Relaxed crystal structures

Hf3V2Ge3 (P63/mcm), relaxed in r2SCAN+rVV10:
{"group": "P6_3/mcm", "cell": {"a": 7.695, "c": 5.216}, "sites": [["Hf", "6g", 0.25, 0, 0.25], ["V", "4d", "1/3", "2/3", 0], ["Ge", "6g", 0.6029, 0, 0.25]]}

Dy4GeTe3 (Cmmm), relaxed in r2SCAN+rVV10:
{"group": "Cmmm", "cell": {"a": 8.638, "b": 12.117, "c": 4.252}, "sites": [["Dy", "4g", 0.2759, 0, 0], ["Dy", "4j", 0, 0.2659, 0.5], ["Ge", "2c", 0.5, 0, 0.5], ["Te", "2d", 0, 0, 0.5], ["Te", "4e", 0.25, 0.25, 0]]}

Ti3Nb2Ge3 (P63/mcm), relaxed in r2SCAN+rVV10:
{"group": "P6_3/mcm", "cell": {"a": 7.622, "c": 5.288}, "sites": [["Ti", "6g", 0.2597, 0, 0.25], ["Nb", "4d", "1/3", "2/3", 0], ["Ge", "6g", 0.6194, 0, 0.25]]}

Ti3V2Ge3 (P63/mcm), no spin, relaxed in r2SCAN+rVV10:
{"group": "P6_3/mcm", "cell": {"a": 7.408, "c": 5.012}, "sites": [["Ti", "6g", 0.2489, 0, 0.25], ["V", "4d", "1/3", "2/3", 0], ["Ge", "6g", 0.606, 0, 0.25]]}

ScCrGe2 (Pbam), relaxed in r2SCAN+rVV10:
{"group": "Pbam", "cell": {"a": 9.564, "b": 10.335, "c": 8.029}, "sites": [["Sc", "4g", 0.1679, 0.1806, 0], ["Sc", "8i", 0.171, 0.4534, 0.2471], ["Cr", "4e", 0, 0, 0.2434], ["Cr", "8i", 0.0796, 0.7508, 0.2521], ["Ge", "4g", 0.0388, 0.6156, 0], ["Ge", "4g", 0.1379, 0.8981, 0], ["Ge", "4h", 0.0306, 0.6168, 0.5], ["Ge", "4h", 0.126, 0.9067, 0.5], ["Ge", "8i", 0.1712, 0.1815, 0.3434]]}

Zr3Nb2Ge3 (P63/mcm), relaxed in r2SCAN+rVV10:
{"group": "P6_3/mcm", "cell": {"a": 7.923, "c": 5.431}, "sites": [["Zr", "6g", 0.2564, 0, 0.25], ["Nb", "4d", "1/3", "2/3", 0], ["Ge", "6g", 0.6092, 0, 0.25]]}

Ac4GeSe3 (I4/mmm), relaxed in r2SCAN+rVV10:
{"group": "I4/mmm", "cell": {"a": 6.354, "c": 12.736}, "sites": [["Ac", "4c", 0, 0.5, 0], ["Ac", "4e", 0, 0, 0.2451], ["Ge", "2a", 0, 0, 0], ["Se", "2b", 0, 0, 0.5], ["Se", "4d", 0, 0.5, 0.25]]}

Nd4GeSe3 (I4/mmm), relaxed in r2SCAN+rVV10:
{"group": "I4/mmm", "cell": {"a": 5.973, "c": 12.006}, "sites": [["Nd", "4c", 0, 0.5, 0], ["Nd", "4e", 0, 0, 0.2435], ["Ge", "2a", 0, 0, 0], ["Se", "2b", 0, 0, 0.5], ["Se", "4d", 0, 0.5, 0.25]]}

Er4GeSe3 (I4/mmm), relaxed in r2SCAN+rVV10:
{"group": "I4/mmm", "cell": {"a": 5.68, "c": 11.434}, "sites": [["Er", "4c", 0, 0.5, 0], ["Er", "4e", 0, 0, 0.242], ["Ge", "2a", 0, 0, 0], ["Se", "2b", 0, 0, 0.5], ["Se", "4d", 0, 0.5, 0.25]]}

Ti3V2Ge3 (P63/mcm), relaxed in r2SCAN+rVV10:
{"group": "P6_3/mcm", "cell": {"a": 7.423, "c": 5.034}, "sites": [["Ti", "6g", 0.2479, 0, 0.25], ["V", "4d", "1/3", "2/3", 0], ["Ge", "6g", 0.6068, 0, 0.25]]}
